Relaxed surfaces of CrVC2 (R-3m)

Miller indices refer to the conventional cell with roughly a = 2.9 Å, c = 14.2 Å. A slab's termination, or an adsorbate's site, needn't be the most stable one. Unless it was free, the lattice is the bulk crystal's, which may come from another functional.

A (10-14) slab (8 C, 4 Cr and 4 V atoms), relaxed in RPBE:
16
Lattice="2.9913 0 0 0 5.8138 0 0 0 20.7583" pbc="T T F"
C 0 2.949 7.235
C 0 5.809 7.257
V 1.496 1.469 7.393
Cr 1.496 4.366 7.455
C 1.496 1.464 9.302
C 1.496 4.405 9.313
Cr 0 0.042 9.405
V 0 2.921 9.395
Cr 1.496 1.454 11.353
C 0 2.905 11.446
V 1.496 4.389 11.363
C 0 0.032 11.456
Cr 0 2.944 13.304
V 0 0.027 13.366
C 1.496 1.5 13.501
C 1.496 4.36 13.524

A (10-14) slab with O added as an adsorbate (16 C, 8 Cr, 1 O and 8 V atoms, net moment 2.2 μB), relaxed in RPBE with the first 16 atoms held:
33
Lattice="-5.9825 0 0 -2.9913 -5.8138 0 0 0 20.7583" pbc="T T F"
C -5.983 -2.865 5.985
C -2.991 -2.865 5.985
C -5.983 -0.005 6.007
C -2.991 -0.005 6.007
V -7.478 -4.345 6.143
V -4.487 -4.345 6.143
Cr -4.487 -1.448 6.205
Cr -1.496 -1.448 6.205
C -7.478 -4.35 8.052
C -4.487 -4.35 8.052
V -5.983 -2.893 8.145
V -2.991 -2.893 8.145
C -4.487 -1.409 8.063
C -1.496 -1.409 8.063
Cr -5.983 -5.772 8.155
Cr -2.991 -5.772 8.155
Cr -4.487 -4.425 10.093
Cr -7.478 -4.339 10.11
V -4.487 -1.384 10.122
V -1.496 -1.41 10.077
C -5.988 -5.777 10.203
C -2.986 -5.777 10.203
C -5.971 -2.893 10.176
C -3.004 -2.893 10.176
Cr -5.859 -2.908 12.016
Cr -3.115 -2.908 12.016
V -8.917 -5.724 12.148
V -6.04 -5.724 12.148
C -7.478 -4.349 12.234
C -4.487 -4.332 12.224
C -4.487 -1.451 12.322
C -1.496 -1.736 12.637
O -1.495 -0.799 13.528

A (10-14) slab with O added as an adsorbate (16 C, 8 Cr, 1 O and 8 V atoms, net moment 0.1 μB), relaxed in RPBE with the first 16 atoms held:
33
Lattice="-5.9825 0 0 -2.9913 -5.8138 0 0 0 20.7583" pbc="T T F"
C -5.983 -2.865 5.985
C -2.991 -2.865 5.985
C -5.983 -0.005 6.007
C -2.991 -0.005 6.007
V -7.478 -4.345 6.143
V -4.487 -4.345 6.143
Cr -4.487 -1.448 6.205
Cr -1.496 -1.448 6.205
C -7.478 -4.35 8.052
C -4.487 -4.35 8.052
V -5.983 -2.893 8.145
V -2.991 -2.893 8.145
C -4.487 -1.409 8.063
C -1.496 -1.409 8.063
Cr -5.983 -5.772 8.155
Cr -2.991 -5.772 8.155
Cr -7.53 -4.415 10.103
Cr -4.435 -4.414 10.103
V -4.549 -1.373 10.121
V -1.433 -1.372 10.121
C -5.983 -5.773 10.206
C -2.991 -5.779 10.2
C -5.982 -2.904 10.2
C -2.99 -2.912 10.198
Cr -2.988 -2.908 12.035
V -5.985 -5.798 12.116
Cr -5.978 -2.878 12.05
C -7.474 -4.321 12.238
C -4.492 -4.321 12.238
C -4.479 -1.475 12.257
C -1.503 -1.476 12.256
V -2.993 -5.802 12.73
O -2.994 -5.789 14.323

A (10-14) slab (16 C, 8 Cr and 8 V atoms, net moment 0.2 μB), relaxed in RPBE with the first 16 atoms held:
32
Lattice="-5.9825 0 0 -2.9913 -5.8138 0 0 0 20.7583" pbc="T T F"
C -5.983 -2.865 5.985
C -2.991 -2.865 5.985
C -5.983 -0.005 6.007
C -2.991 -0.005 6.007
V -7.478 -4.345 6.143
V -4.487 -4.345 6.143
Cr -4.487 -1.448 6.205
Cr -1.496 -1.448 6.205
C -7.478 -4.35 8.052
C -4.487 -4.35 8.052
V -5.983 -2.893 8.145
V -2.991 -2.893 8.145
C -4.487 -1.409 8.063
C -1.496 -1.409 8.063
Cr -5.983 -5.772 8.155
Cr -2.991 -5.772 8.155
Cr -7.478 -4.361 10.103
Cr -4.487 -4.361 10.102
V -4.488 -1.425 10.114
V -1.495 -1.425 10.114
C -5.983 -5.782 10.206
C -2.991 -5.781 10.206
C -5.982 -2.909 10.197
C -2.991 -2.909 10.197
V -5.984 -5.788 12.116
V -2.993 -5.787 12.116
Cr -5.98 -2.868 12.056
Cr -2.99 -2.866 12.056
C -7.478 -4.317 12.25
C -4.487 -4.317 12.25
C -4.487 -1.454 12.275
C -1.496 -1.455 12.275
